Relaxed structures: P-3m1 PtS2(0001) on R3m InSe(0001)

4 cells of PtS2(0001) on 3 of InSe(0001), with [2-1-10] along [10-10]; the film is strained by −2.1% and −2.1% in the plane and +3.1% along its normal. The learned potential PET-MAD placed the film on the substrate, for up to three pairs of terminations. DFT then relaxed up to 6 Å on each side of the interface, with the rest of the substrate held and the rest of the film rigid, and the same atoms of each slab alone.

The strained slab of P-3m1 PtS2(0001) alone (20 Pt and 40 S atoms), relaxed in r2SCAN+rVV10:
60
Lattice="0 6.9663 0 -6.033 -3.4832 0 0 0 38.4" pbc="T T F"
S -3.955 -0.626 7.457
S -0.94 1.116 7.456
S -3.957 2.857 7.457
S -0.939 4.599 7.457
Pt -4.961 -2.369 8.735
Pt -1.944 -0.628 8.736
Pt -4.961 1.114 8.736
Pt -1.944 2.856 8.736
S -5.966 -0.627 9.993
S -2.95 1.114 9.993
S -5.966 2.856 9.993
S -2.951 4.597 9.993
S -3.952 -0.62 12.679
S -0.935 1.122 12.679
S -3.952 2.863 12.679
S -0.935 4.605 12.679
Pt -4.958 -2.36 13.948
Pt -1.942 -0.618 13.948
Pt -4.958 1.123 13.948
Pt -1.942 2.865 13.948
S -5.964 -0.618 15.217
S -2.948 1.124 15.217
S -5.964 2.865 15.217
S -2.948 4.607 15.217
S -3.952 -0.62 17.93
S -0.935 1.122 17.93
S -3.952 2.863 17.93
S -0.935 4.605 17.93
Pt -4.958 -2.36 19.199
Pt -1.942 -0.618 19.199
Pt -4.958 1.123 19.199
Pt -1.942 2.865 19.199
S -5.964 -0.618 20.468
S -2.948 1.124 20.468
S -5.964 2.865 20.468
S -2.948 4.607 20.468
S -3.952 -0.62 23.182
S -0.935 1.122 23.182
S -3.952 2.863 23.182
S -0.935 4.605 23.182
Pt -4.958 -2.36 24.451
Pt -1.942 -0.618 24.451
Pt -4.958 1.123 24.451
Pt -1.942 2.865 24.451
S -5.964 -0.618 25.72
S -2.948 1.124 25.72
S -5.964 2.865 25.72
S -2.948 4.607 25.72
S -3.954 -0.624 28.408
S -0.938 1.117 28.408
S -3.954 2.859 28.408
S -0.938 4.601 28.408
Pt -4.96 -2.367 29.665
Pt -1.943 -0.625 29.665
Pt -4.96 1.116 29.665
Pt -1.943 2.858 29.665
S -5.966 -0.624 30.944
S -2.949 1.117 30.944
S -5.966 2.859 30.944
S -2.949 4.6 30.944
